Relaxed surfaces of CsTa5W10SnSb2 (C2/m)

Miller indices refer to the conventional cell with roughly a = 9.2 Å, b = 6.3 Å, c = 26.0 Å, beta = 95.1°. A slab's termination, or an adsorbate's site, needn't be the most stable one. Unless it was free, the lattice is the bulk crystal's, which may come from another functional.

A (001) slab (2 Cs, 4 Sb, 2 Sn, 10 Ta and 20 W atoms), relaxed in r2SCAN+rVV10:
38
Lattice="5.6027 0 0 2.0167 5.2272 0 0 0 40.0135" pbc="T T F"
Cs 4.781 3.28 8.187
Sb 2.225 1.527 9.835
Sb 7.336 5.033 9.835
Sn 4.782 3.28 12.047
Ta 3.773 0.667 12.143
Ta 1.98 3.28 12.143
Ta 0.972 0.667 12.207
W 2.907 1.994 14.405
W 6.661 4.57 14.406
W 5.679 1.975 14.483
W 3.887 4.588 14.483
W 0.975 0.669 16.671
Ta 3.776 0.669 16.671
Ta 1.983 3.282 16.671
W 4.784 3.282 16.677
W 2.882 1.977 18.929
W 5.682 1.977 18.897
W 3.89 4.589 18.897
W 6.69 4.589 18.93
W 0.976 0.67 21.085
W 3.779 0.67 21.116
W 1.985 3.285 21.116
W 4.788 3.285 21.084
W 2.883 1.978 23.342
Ta 5.685 1.978 23.343
Ta 3.892 4.592 23.343
W 6.693 4.592 23.337
W 3.782 0.672 25.531
W 1.988 3.286 25.531
W 0.951 0.653 25.609
W 4.816 3.304 25.608
Ta 2.886 1.98 27.807
Ta 5.688 1.98 27.871
Ta 3.894 4.594 27.871
Sn 6.696 4.594 27.967
Sb 1.633 1.12 30.179
Sb 4.141 2.841 30.178
Cs 6.697 4.594 31.827

A (111) slab (6 Cs, 12 Sb, 6 Sn, 30 Ta and 60 W atoms), relaxed in r2SCAN+rVV10:
114
Lattice="5.6027 0 0 1.7053 26.6411 0 0 0 31.6881" pbc="T T F"
Sn 5.264 17.77 7.741
Ta 2.4 17.164 8.332
Cs 2.688 10.181 8.697
Sb 1.611 14.441 8.822
W 3.126 23.425 8.891
W 5.927 23.382 8.897
W 2.308 3.379 9.149
W 5.098 3.409 9.154
Ta 2.15 20.957 9.386
W 4.925 20.975 9.445
Ta 4.18 0.99 9.72
W 1.382 1.032 9.793
W 3.893 18.562 10.099
W 6.704 18.559 10.095
Sb 5.292 7.841 10.276
W 4.899 25.233 10.477
W 2.097 25.281 10.491
Ta 3.907 5.381 10.634
Ta 5.681 16.122 10.622
Ta 1.095 5.348 10.678
Sb 4.09 13.628 10.762
Ta 2.839 16.086 10.786
W 3.96 22.802 11.209
W 6.769 22.829 11.21
W 0.338 2.891 11.494
W 3.154 2.954 11.519
Sb 2.342 7.631 11.767
Ta 5.813 20.346 11.918
W 3.013 20.355 11.918
W 5.056 0.481 12.247
Cs 1.12 11.627 12.152
Ta 2.261 0.487 12.254
W 4.903 17.797 12.618
W 2.069 17.909 12.641
W 3.044 24.634 12.987
W 5.843 24.657 12.994
Ta 2.228 4.99 13.223
Sn 1.107 15.223 13.2
Sn 5.021 5.036 13.279
Ta 3.919 15.272 13.254
W 2.13 22.186 13.725
W 4.936 22.211 13.735
W 4.165 2.344 14.046
W 1.324 2.428 14.043
Cs 4.895 8.726 14.146
Sb 3.707 12.621 14.426
Ta 3.994 19.69 14.42
W 6.797 19.697 14.425
Ta 2.141 26.541 14.77
W 4.942 26.541 14.773
W 3.057 17.16 15.097
W 5.886 17.232 15.146
Sb 1.974 6.77 15.533
W 6.825 24.021 15.486
W 4.019 24.05 15.49
Ta 0.445 4.319 15.85
Ta 3.24 4.261 15.822
Ta 2.155 14.649 15.838
Ta 4.963 14.707 15.866
Sb 6.229 12.198 16.155
W 3.084 21.588 16.202
W 5.889 21.559 16.198
W 2.317 1.737 16.542
W 5.146 1.808 16.591
Ta 2.165 19.068 16.918
W 4.967 19.069 16.915
Sb 4.496 6.347 17.262
W 3.111 25.913 17.263
Ta 5.914 25.919 17.268
Cs 3.308 10.242 17.542
W 1.276 16.541 17.645
W 4.038 16.625 17.642
W 2.176 23.423 17.963
W 4.972 23.399 17.953
Ta 4.284 3.696 18.434
Sn 3.182 13.933 18.409
Sn 1.493 3.746 18.488
Ta 5.974 13.978 18.465
W 4.065 20.953 18.695
W 6.864 20.975 18.701
W 0.531 1.06 19.047
W 3.3 1.172 19.07
W 3.147 18.488 19.441
Ta 5.942 18.482 19.434
Cs 1.48 7.341 19.536
Ta 4.095 25.263 19.77
W 6.895 25.254 19.771
Sb 5.861 11.338 19.921
W 5.049 16.015 20.169
W 2.262 16.077 20.195
W 3.14 22.781 20.478
W 5.948 22.808 20.479
Ta 5.364 2.883 20.902
Sb 4.113 5.34 20.926
Ta 1.506 13.621 21.01
Ta 2.522 2.847 21.066
Ta 4.296 13.588 21.054
W 2.208 20.328 21.198
W 5.009 20.377 21.211
Sb 2.911 11.127 21.412
W 1.499 0.41 21.593
W 4.31 0.406 21.589
W 1.218 17.937 21.895
Ta 4.023 17.978 21.968
W 4.983 24.635 22.243
Ta 2.156 24.653 22.302
W 3.105 15.56 22.534
W 5.895 15.589 22.539
W 3.982 22.227 22.791
W 6.782 22.185 22.797
Sb 0.989 4.527 22.866
Cs 5.515 8.787 22.992
Ta 0.2 1.805 23.357
Sn 2.939 1.198 23.948

A (11-2) slab (6 Cs, 12 Sb, 6 Sn, 30 Ta and 60 W atoms), relaxed in r2SCAN+rVV10:
114
Lattice="5.6027 0 0 2.1527 27.409 0 0 0 31.1727" pbc="T T F"
Sn 4.976 4.702 8.219
Cs 2.531 12.434 8.537
W 2.166 19.178 8.451
W 4.956 19.152 8.459
Ta 2.117 5.287 8.737
Ta 4.026 21.605 8.822
W 6.837 21.564 8.888
Sb 1.323 8.049 8.973
W 5.869 24.009 9.398
W 3.063 24.069 9.374
W 2.119 26.488 9.848
W 4.925 26.451 9.824
Sb 5.14 14.83 9.982
Ta 3.766 17.309 10.099
Ta 1.826 1.57 10.16
W 4.605 1.554 10.213
Ta 6.553 17.355 10.16
W 3.622 4.034 10.628
W 0.832 4.051 10.62
Sb 3.809 9.043 10.79
W 3.013 19.802 10.783
W 5.798 19.866 10.75
Ta 5.407 6.544 10.918
Ta 2.573 6.591 11.064
Ta 2.126 22.323 11.286
W 4.922 22.336 11.271
Sb 2.199 15.175 11.435
W 6.794 24.87 11.742
W 3.992 24.845 11.753
Cs 6.426 11.197 12.012
W 3.052 27.335 12.182
W 5.844 27.361 12.174
W 2.736 2.459 12.625
Ta 5.536 2.465 12.618
Ta 2.08 17.945 12.659
Sn 4.871 17.898 12.719
W 1.793 4.968 13.087
W 4.626 5.072 13.055
W 4.01 20.646 13.241
W 6.772 20.562 13.243
Sn 0.84 7.704 13.38
Ta 3.651 7.661 13.434
W 3.08 23.149 13.722
Ta 5.88 23.151 13.724
Cs 4.754 14.313 13.895
W 2.141 25.703 14.169
W 4.947 25.727 14.16
Sb 3.43 10.421 14.348
W 1.856 0.827 14.602
W 4.659 0.802 14.611
W 0.91 3.371 15.045
Ta 3.712 3.379 15.041
Sb 1.816 16.399 15.127
Ta 3.078 18.925 15.195
Ta 5.882 18.867 15.222
W 5.6 5.903 15.511
W 2.769 5.968 15.452
W 4.986 21.441 15.72
W 2.155 21.506 15.662
Ta 1.873 8.542 15.951
Ta 4.678 8.484 15.978
Sb 5.94 11.01 16.045
Ta 4.044 24.03 16.132
W 6.845 24.038 16.127
W 3.097 26.607 16.562
W 5.9 26.582 16.57
Sb 4.326 16.988 16.825
W 2.808 1.682 17.013
W 5.614 1.706 17.004
Cs 3.002 13.096 17.277
Ta 1.875 4.258 17.449
W 4.675 4.26 17.451
Ta 4.105 19.748 17.739
Sn 6.916 19.705 17.793
W 0.983 6.847 17.929
W 3.745 6.763 17.931
W 3.13 22.337 18.118
W 5.963 22.441 18.086
Sn 2.884 9.511 18.454
Ta 5.676 9.464 18.514
W 5.019 24.95 18.548
Ta 2.22 24.944 18.555
W 1.911 0.048 18.999
W 4.703 0.074 18.99
Cs 1.329 16.212 19.161
W 0.961 2.539 19.431
W 3.764 2.564 19.419
Sb 5.556 12.234 19.737
W 2.833 5.073 19.902
Ta 5.63 5.086 19.887
Ta 5.183 20.818 20.109
Ta 2.348 20.865 20.255
W 1.958 7.543 20.423
W 4.743 7.607 20.39
Sb 3.946 18.366 20.382
W 4.134 23.375 20.544
W 6.924 23.358 20.553
Ta 1.202 10.054 21.013
Ta 5.93 25.839 21.012
W 3.151 25.855 20.96
Ta 3.989 10.1 21.074
Sb 2.616 12.579 21.191
W 5.637 0.921 21.325
W 2.831 0.958 21.348
W 4.692 3.34 21.799
W 1.886 3.4 21.775
Sb 6.432 19.36 22.2
W 0.919 5.845 22.285
Ta 3.73 5.804 22.35
Ta 5.638 22.122 22.436
Cs 5.225 14.975 22.635
W 5.59 8.231 22.722
W 2.799 8.257 22.714
Sn 2.78 22.707 22.954

A (110) slab (4 Cs, 8 Sb, 4 Sn, 20 Ta and 40 W atoms), relaxed in r2SCAN+rVV10:
76
Lattice="5.6027 0 0 -1.8807 25.8638 0 0 0 26.12" pbc="T T F"
Sn 1.486 7.07 8.23
Sb -0.642 15.739 8.338
W -0.772 20.323 8.364
W 2.011 20.349 8.393
Cs 0.752 11.579 8.46
W 2.078 24.806 8.648
W -0.715 24.854 8.641
Ta 4.007 3.326 8.845
W 1.146 3.329 8.893
Ta 4.242 7.335 8.916
Ta 3.66 18.045 9.322
Ta 0.833 18.044 9.404
W 1.042 22.498 9.597
Ta 3.839 22.493 9.587
Sb 2.118 15.558 9.756
W 2.965 1.028 9.902
W 0.162 1.064 9.909
W 0.155 5.46 10.192
W 2.964 5.455 10.158
Sb 3.47 9.761 10.236
W 2.855 20.143 10.793
W 0.035 20.199 10.778
W 0.097 24.622 11.045
W 2.903 24.638 11.045
Ta 1.999 3.181 11.339
W 4.801 3.172 11.347
Ta 1.925 7.631 11.412
Ta 4.701 7.604 11.593
Cs -0.874 13.883 11.762
Ta 1.994 17.723 11.921
Sn -0.808 17.649 11.985
W -0.829 22.327 12.182
Ta 1.968 22.315 12.194
Sb 0.369 9.95 12.371
W 1.074 0.856 12.474
W 3.877 0.883 12.473
W 3.873 5.286 12.75
W 1.112 5.393 12.764
W 1.041 19.949 13.356
W 3.882 20.056 13.37
W -1.725 24.459 13.647
W 1.079 24.487 13.646
Sb 1.784 15.393 13.749
Ta 0.185 3.027 13.926
W 2.982 3.015 13.938
Sn 2.96 7.693 14.135
Ta 0.159 7.619 14.199
Cs 3.027 11.459 14.358
Ta 3.054 17.738 14.527
Ta 0.228 17.712 14.708
Ta 0.154 22.161 14.78
W 2.954 22.17 14.773
W 2.055 0.72 15.075
W 4.852 0.704 15.075
W 2.117 5.144 15.342
W 4.9 5.199 15.327
Sb 4.286 15.581 15.884
W 1.998 19.882 15.928
W -0.811 19.887 15.962
W -0.813 24.315 16.218
W 1.99 24.279 16.211
Sb 0.034 9.784 16.364
W 1.111 2.844 16.523
Ta 3.916 2.849 16.533
Ta 1.319 7.298 16.716
Ta 4.096 7.298 16.798
Ta 3.513 18.007 17.204
W 1.007 22.013 17.227
Ta 3.748 22.016 17.275
W 0.075 0.536 17.472
W 2.868 0.488 17.479
W 0.142 4.994 17.727
Cs 1.4 13.763 17.66
W 2.925 5.019 17.756
Sb 2.795 9.603 17.782
Sn 0.666 18.272 17.89

A (100) slab (6 Cs, 12 Sb, 6 Sn, 30 Ta and 60 W atoms), relaxed in r2SCAN+rVV10 with the first 42 atoms held:
114
Lattice="6.339 0 0 0 25.9321 0 0 0 29.9841" pbc="T T F"
Sn 0 7.016 12.249
Cs 0 10.856 12.59
Cs 3.17 13.045 12.792
Sn 3.17 16.884 13.133
Ta 0 17.049 13.148
W 1.587 19.315 13.349
W 4.752 19.315 13.349
W 0 21.493 13.545
W 3.17 21.5 13.544
W 1.586 23.711 13.743
W 4.753 23.711 13.743
W 0 25.888 13.935
W 3.17 25.887 13.94
Sb 3.17 9.08 13.959
Ta 1.585 2.205 14.139
Ta 4.754 2.205 14.139
W 0 4.466 14.305
W 3.17 4.459 14.374
Sb 0 14.551 14.45
Ta 1.584 6.716 14.542
Ta 4.755 6.716 14.542
Ta 1.584 16.778 15.443
Ta 4.755 16.778 15.443
Sb 0 8.943 15.534
W 3.17 19.035 15.61
W 0 19.028 15.679
Ta 1.585 21.289 15.845
Ta 4.754 21.289 15.845
Sb 3.17 14.414 16.025
W 0 23.538 16.049
W 3.17 23.54 16.044
W 1.586 25.716 16.242
W 4.753 25.716 16.242
W 0 2.001 16.439
W 3.17 1.994 16.44
W 1.587 4.179 16.635
W 4.752 4.179 16.635
Ta 0 6.445 16.836
Sn 3.17 6.61 16.851
Cs 3.17 10.449 17.192
Cs 0 12.638 17.394
Sn 0 16.478 17.736
Cs 0 13.098 8.033
Sn 0 17.649 8.251
Ta 3.17 17.737 8.47
W 1.573 19.874 8.908
W 4.766 19.874 8.908
Sb 0 9.082 9.042
W 0 21.997 9.07
W 3.17 21.952 9.053
W 1.588 24.121 9.321
W 4.751 24.121 9.321
W 0 0.34 9.511
W 3.17 0.354 9.511
Sb 3.17 15.114 9.485
Ta 1.579 2.571 9.577
Ta 4.76 2.571 9.577
W 3.17 4.732 9.846
Ta 1.605 6.888 9.842
Ta 4.734 6.888 9.842
W 0 4.732 9.881
Sb 3.17 9.256 10.288
Ta 1.611 17.206 10.721
Ta 4.728 17.206 10.721
W 0 19.467 11.044
W 3.17 19.463 11.079
Sb 0 14.878 11.247
Ta 1.583 21.708 11.304
Ta 4.756 21.708 11.304
W 0 23.94 11.505
W 3.17 23.936 11.495
W 1.585 0.201 11.689
W 4.754 0.201 11.689
W 0 2.403 11.867
W 3.17 2.399 11.879
W 1.592 4.575 12.057
W 4.747 4.575 12.057
Ta 3.17 6.888 12.153
Ta 3.17 16.607 17.831
W 1.592 18.919 17.927
W 4.747 18.919 17.927
W 0 21.091 18.118
W 3.17 21.095 18.105
W 1.585 23.293 18.295
W 4.754 23.293 18.295
W 0 25.486 18.479
W 3.17 25.49 18.489
Ta 1.583 1.786 18.68
Ta 4.756 1.786 18.68
Sb 0 8.616 18.737
W 0 4.027 18.94
W 3.17 4.031 18.905
Ta 1.611 6.288 19.263
Ta 4.728 6.288 19.263
Sb 3.17 14.238 19.696
Ta 1.605 16.606 20.142
Ta 4.734 16.606 20.142
W 0 18.762 20.103
W 3.17 18.762 20.138
Ta 1.579 20.923 20.407
Ta 4.76 20.923 20.407
Sb 3.17 8.38 20.5
W 3.17 23.14 20.473
W 0 23.154 20.473
W 1.588 25.305 20.663
W 4.751 25.305 20.663
W 0 1.498 20.915
W 3.17 1.542 20.932
Sb 0 14.412 20.942
W 1.573 3.62 21.077
W 4.766 3.62 21.077
Ta 3.17 5.757 21.515
Sn 0 5.845 21.734
Cs 0 10.396 21.952

A (20-1) slab (6 Cs, 12 Sb, 6 Sn, 30 Ta and 60 W atoms), relaxed in r2SCAN+rVV10 with the first 42 atoms held:
114
Lattice="6.339 0 0 -3.1695 25.9373 0 0 0 29.9945" pbc="T T F"
Sn 0 18.32 12.257
Cs 0 14.48 12.602
Cs 3.17 12.29 12.791
Sn 3.17 8.451 13.137
Ta 0 8.286 13.151
W 1.587 6.02 13.356
W 4.752 6.02 13.356
W 0 3.842 13.549
W 3.17 3.836 13.551
W 1.586 1.625 13.748
W 4.753 1.625 13.748
W 0 25.386 13.94
W 3.17 25.385 13.946
Sb 3.17 16.257 13.966
Ta -1.585 23.136 14.144
Ta 1.585 23.136 14.144
W 0 20.876 14.313
W 3.17 20.882 14.381
Sb 0 10.786 14.453
Ta -1.585 18.625 14.548
Ta 1.585 18.625 14.548
Ta 1.585 8.562 15.447
Ta 4.754 8.562 15.447
Sb 0 16.401 15.541
W 3.17 6.306 15.613
W 0 6.311 15.682
Ta 1.585 4.051 15.851
Ta 4.754 4.051 15.851
W 3.17 1.802 16.049
Sb 3.17 10.93 16.028
W 0 1.802 16.054
W -1.586 25.562 16.246
W 1.586 25.562 16.246
W 0 23.345 16.445
W 3.17 23.351 16.443
W -1.587 21.167 16.639
W 1.587 21.167 16.639
Ta 0 18.901 16.843
Sn 3.17 18.736 16.858
Cs 3.17 14.897 17.203
Cs 0 12.707 17.392
Sn 0 8.868 17.738
Cs 0 12.215 8.026
Sn 0 7.688 8.248
Ta 3.17 7.599 8.474
W 1.572 5.464 8.914
W 4.767 5.464 8.914
Sb 0 16.247 9.05
W 0 3.336 9.077
W 3.17 3.381 9.06
W 1.584 1.214 9.326
W 4.755 1.214 9.326
Sb 3.17 10.22 9.488
W 0 24.995 9.52
W 3.17 24.986 9.517
Ta -1.576 22.768 9.583
Ta 1.576 22.768 9.583
Ta -1.603 18.447 9.849
Ta 1.603 18.447 9.849
W 0 20.605 9.899
W 3.17 20.6 9.851
Sb 3.17 16.08 10.3
Ta 1.609 8.129 10.725
Ta 4.73 8.129 10.725
W 0 5.868 11.05
W 3.17 5.873 11.084
Sb 0 10.457 11.249
Ta 1.583 3.627 11.309
Ta 4.756 3.627 11.309
W 0 1.397 11.512
W 3.17 1.396 11.5
W -1.585 25.139 11.695
W 1.585 25.139 11.695
W 0 22.936 11.875
W 3.17 22.941 11.882
W -1.593 20.763 12.065
W 1.593 20.763 12.065
Ta 3.17 18.45 12.161
Ta 3.17 8.738 17.834
W 1.593 6.424 17.93
W 4.746 6.424 17.93
W 3.17 4.246 18.112
W 0 4.251 18.12
W 1.585 2.048 18.3
W 4.754 2.048 18.3
W 0 25.79 18.483
W 3.17 25.791 18.495
Sb 0 16.73 18.746
Ta -1.583 23.561 18.685
Ta 1.583 23.561 18.685
W 0 21.319 18.944
W 3.17 21.314 18.911
Ta -1.609 19.059 19.27
Ta 1.609 19.059 19.27
Sb 3.17 11.107 19.694
W 0 6.583 20.096
W 3.17 6.587 20.144
Ta 1.603 8.74 20.146
Ta 4.736 8.74 20.146
Ta 1.576 4.419 20.412
Ta 4.763 4.419 20.412
W 0 2.192 20.475
W 3.17 2.201 20.477
Sb 3.17 16.968 20.506
W 1.585 0.036 20.668
W 4.754 0.036 20.668
Sb 0 10.94 20.945
W 3.17 23.807 20.934
W 0 23.851 20.918
W -1.572 21.724 21.081
W 1.572 21.724 21.081
Ta 3.17 19.588 21.521
Sn 0 19.499 21.746
Cs 0 14.973 21.969

A (100) slab (10 Cs, 20 Sb, 10 Sn, 50 Ta and 100 W atoms), relaxed in r2SCAN+rVV10:
190
Lattice="6.339 0 0 0 25.9321 0 0 0 38.4898" pbc="T T F"
Sb 3.17 16.017 7.655
Ta 1.562 18.274 7.889
Ta 4.777 18.274 7.889
Sb 0 9.416 8.021
W 3.17 20.201 8.494
W 0 20.23 8.598
Ta 1.575 22.381 8.734
Ta 4.764 22.381 8.734
Cs 0 14.035 9.084
W 0 24.501 9.149
W 3.17 24.499 9.131
Sn 3.17 7.1 9.304
Cs 3.17 11.111 9.302
W 1.591 0.668 9.368
W 4.748 0.668 9.368
Ta 0 7.07 9.399
W 0 2.8 9.459
W 3.17 2.769 9.48
W 1.587 4.844 9.627
W 4.752 4.844 9.627
Sn 0 17.495 10.141
Ta 3.17 17.636 10.159
W 1.582 19.87 10.725
W 4.757 19.87 10.725
Sb 0 9.525 10.929
W 0 22.034 11.046
W 3.17 22.024 11.026
Sb 3.17 15.085 11.296
W 1.586 24.204 11.33
W 4.753 24.204 11.33
W 0 0.456 11.555
W 3.17 0.453 11.564
Ta 1.584 2.677 11.747
Ta 4.755 2.677 11.747
W 0 4.936 11.833
W 3.17 4.921 11.811
Ta 1.571 7.212 11.778
Ta 4.768 7.212 11.778
Ta 1.592 17.203 12.524
Ta 4.747 17.203 12.524
Sb 3.17 9.443 12.651
W 0 19.462 12.936
Sb 0 14.833 12.969
W 3.17 19.443 12.979
Ta 1.586 21.723 13.294
Ta 4.753 21.723 13.294
W 0 23.994 13.574
W 3.17 23.988 13.573
W 1.584 0.261 13.81
W 4.755 0.261 13.81
W 0 2.512 13.993
W 3.17 2.514 13.996
W 1.588 4.725 14.126
W 4.751 4.725 14.126
Ta 3.17 7.013 14.164
Sn 0 7.148 14.166
Cs 0 10.85 14.329
Cs 3.17 13.162 14.369
Sn 3.17 16.865 14.874
Ta 0 16.976 14.893
W 1.583 19.256 15.238
W 4.756 19.256 15.238
W 0 21.464 15.524
W 3.17 21.469 15.527
W 1.585 23.723 15.794
W 4.754 23.723 15.794
Sb 3.17 9.236 15.874
W 0 0.021 16.024
W 3.17 0.018 16.025
Ta 1.584 2.319 16.232
Ta 4.755 2.319 16.232
Sb 0 14.474 16.161
W 0 4.612 16.383
W 3.17 4.619 16.432
Ta 1.584 6.885 16.539
Ta 4.755 6.885 16.539
Ta 1.583 16.667 17.239
Ta 4.756 16.667 17.239
Sb 0 9.086 17.542
W 0 18.921 17.537
W 3.17 18.929 17.485
Sb 3.17 14.299 17.811
Ta 1.584 21.215 17.769
Ta 4.755 21.215 17.769
W 0 23.518 18.019
W 3.17 23.519 18.018
W 1.585 25.757 18.253
W 4.754 25.757 18.253
W 0 2.096 18.478
W 3.17 2.092 18.477
W 1.583 4.311 18.69
W 4.756 4.311 18.69
Ta 0 6.597 18.894
Sn 3.17 6.72 18.9
Cs 3.17 10.427 19.242
Cs 0 12.66 19.248
Sn 0 16.368 19.59
Ta 3.17 16.49 19.596
W 1.586 18.777 19.8
W 4.753 18.777 19.8
W 0 20.996 20.013
W 3.17 20.991 20.012
W 1.584 23.263 20.237
W 4.755 23.263 20.237
W 0 25.501 20.471
W 3.17 25.502 20.47
Ta 1.586 1.873 20.721
Ta 4.753 1.873 20.721
Sb 0 8.789 20.679
Sb 3.17 14.002 20.948
W 0 4.159 21.005
W 3.17 4.167 20.952
Ta 1.586 6.421 21.251
Ta 4.753 6.421 21.251
Ta 1.585 16.203 21.951
Ta 4.754 16.203 21.951
W 0 18.469 22.058
W 3.17 18.475 22.107
Sb 3.17 8.613 22.329
Ta 1.585 20.769 22.257
Ta 4.754 20.769 22.257
W 0 23.069 22.465
W 3.17 23.066 22.466
Sb 0 13.851 22.616
W 1.585 25.297 22.696
W 4.754 25.297 22.696
W 0 1.618 22.963
W 3.17 1.624 22.965
W 1.586 3.832 23.252
W 4.753 3.832 23.252
Ta 3.17 6.112 23.597
Sn 0 6.223 23.616
Cs 0 9.926 24.121
Cs 3.17 12.238 24.16
Sn 3.17 15.94 24.324
Ta 0 16.074 24.326
W 1.582 18.362 24.364
W 4.757 18.362 24.364
W 0 20.574 24.493
W 3.17 20.576 24.497
W 1.585 22.827 24.679
W 4.754 22.827 24.679
W 0 25.032 24.917
W 3.17 25.026 24.916
Ta 1.583 1.365 25.196
Ta 4.756 1.365 25.196
W 0 3.645 25.511
Sb 3.17 8.255 25.521
W 3.17 3.625 25.553
Sb 0 13.644 25.839
Ta 1.578 5.884 25.966
Ta 4.761 5.884 25.966
Ta 1.599 15.876 26.711
Ta 4.74 15.876 26.711
W 0 18.167 26.679
W 3.17 18.151 26.657
Ta 1.586 20.411 26.743
Ta 4.753 20.411 26.743
W 0 22.635 26.926
W 3.17 22.632 26.934
Sb 0 8.003 27.194
W 1.583 24.815 27.16
W 4.756 24.815 27.16
W 3.17 1.054 27.444
W 0 1.063 27.464
Sb 3.17 13.563 27.561
W 1.587 3.217 27.765
W 4.752 3.217 27.765
Ta 0 5.452 28.33
Sn 3.17 5.592 28.349
W 1.582 18.244 28.863
W 4.757 18.244 28.863
W 0 20.319 29.01
W 3.17 20.288 29.03
Ta 3.17 16.018 29.09
W 1.579 22.42 29.122
W 4.76 22.42 29.122
Cs 0 11.977 29.188
Sn 0 15.988 29.186
W 3.17 24.519 29.341
Cs 3.17 9.052 29.406
W 0 24.521 29.359
Ta 1.594 0.707 29.756
Ta 4.745 0.707 29.756
W 3.17 2.858 29.892
W 0 2.887 29.996
Sb 3.17 13.672 30.469
Ta 1.607 4.813 30.601
Ta 4.732 4.813 30.601
Sb 0 7.071 30.835

A (111) slab (6 Cs, 12 Sb, 6 Sn, 30 Ta and 60 W atoms), relaxed in r2SCAN+rVV10 with the first 48 atoms held:
114
Lattice="5.6027 0 0 1.7053 26.6411 0 0 0 31.2741" pbc="T T F"
W 4.922 17.848 12.589
W 2.09 17.931 12.591
W 2.992 24.649 12.939
W 5.797 24.679 12.947
Ta 2.191 4.907 13.338
Sn 1.194 15.246 13.258
Ta 3.995 15.341 13.281
Sn 4.992 5.002 13.361
W 2.095 22.209 13.672
W 4.899 22.24 13.681
W 4.096 2.316 14.029
W 1.264 2.399 14.031
Cs 4.994 8.739 14.306
Sb 3.749 12.677 14.418
Ta 3.998 19.731 14.392
W 6.799 19.738 14.394
Ta 2.1 26.518 14.762
W 4.901 26.517 14.761
W 3.072 17.219 15.086
W 5.902 17.293 15.121
W 4.002 24.039 15.483
W 6.806 24.008 15.476
Sb 1.949 6.713 15.604
Ta 2.201 14.701 15.817
Ta 5.004 14.767 15.833
Ta 3.199 4.201 15.855
Ta 0.399 4.268 15.871
Sb 6.254 12.256 16.084
W 3.102 21.602 16.212
W 5.906 21.57 16.205
W 2.301 1.676 16.567
W 5.13 1.749 16.603
Ta 2.205 19.092 16.927
W 5.007 19.093 16.927
Sb 4.454 6.291 17.27
W 3.109 25.872 17.294
Ta 5.91 25.878 17.296
Cs 3.209 10.23 17.382
W 1.336 16.57 17.657
W 4.107 16.652 17.659
W 2.211 23.4 18.016
W 5.009 23.37 18.007
Sn 3.211 13.967 18.327
Ta 6.012 14.062 18.35
Ta 4.208 3.628 18.407
Sn 1.406 3.723 18.43
W 4.112 20.931 18.741
W 6.916 20.961 18.749
Sn 3.473 5.459 7.49
Sn 5.269 17.683 7.733
Ta 0.607 5.557 8.16
Cs 2.755 9.51 8.209
Ta 2.41 17.144 8.317
W 5.893 23.408 8.85
W 3.088 23.46 8.846
Sb 1.648 14.428 8.863
W 4.98 3.491 9.033
W 2.159 3.477 9.126
Ta 2.137 20.982 9.341
W 4.91 21 9.396
Ta 4.062 1.059 9.705
W 1.268 1.077 9.754
Sb 5.477 7.736 9.929
W 3.906 18.581 10.059
W 6.714 18.576 10.055
W 4.857 25.263 10.437
W 2.049 25.321 10.451
Ta 5.739 16.14 10.649
Ta 3.968 5.427 10.662
Ta 1.132 5.369 10.818
Sb 4.168 13.658 10.795
Ta 2.894 16.103 10.782
W 3.925 22.831 11.16
W 6.733 22.854 11.161
W 0.299 2.885 11.516
W 3.142 2.976 11.539
W 3.003 20.381 11.872
Ta 5.804 20.377 11.87
Sb 2.391 7.549 11.995
Cs 1.262 11.581 11.965
Ta 2.212 0.496 12.233
W 5.006 0.485 12.231
W 0.535 1.034 19.094
W 3.307 1.104 19.085
Cs 1.504 7.402 19.419
W 3.198 18.486 19.467
Ta 5.993 18.481 19.46
Sb 5.861 11.371 19.747
Ta 4.087 25.233 19.805
W 6.884 25.241 19.815
W 5.097 16.011 20.16
W 2.311 16.069 20.181
W 3.171 22.759 20.524
W 5.984 22.782 20.523
Ta 5.349 2.803 20.937
Ta 1.527 13.604 20.924
Ta 2.529 2.822 20.968
Sb 4.059 5.332 20.958
Ta 4.317 13.566 20.967
Sb 2.92 11.104 21.243
W 2.253 20.308 21.253
W 5.055 20.356 21.265
W 1.479 0.405 21.586
W 4.27 0.373 21.551
W 1.269 17.897 21.915
Ta 4.074 17.939 21.988
Sb 1.171 4.915 22.343
Ta 2.202 24.642 22.325
W 5.017 24.609 22.26
W 3.163 15.499 22.505
W 5.95 15.53 22.513
W 4.037 22.225 22.844
W 6.84 22.188 22.849
Cs 5.564 8.884 22.893
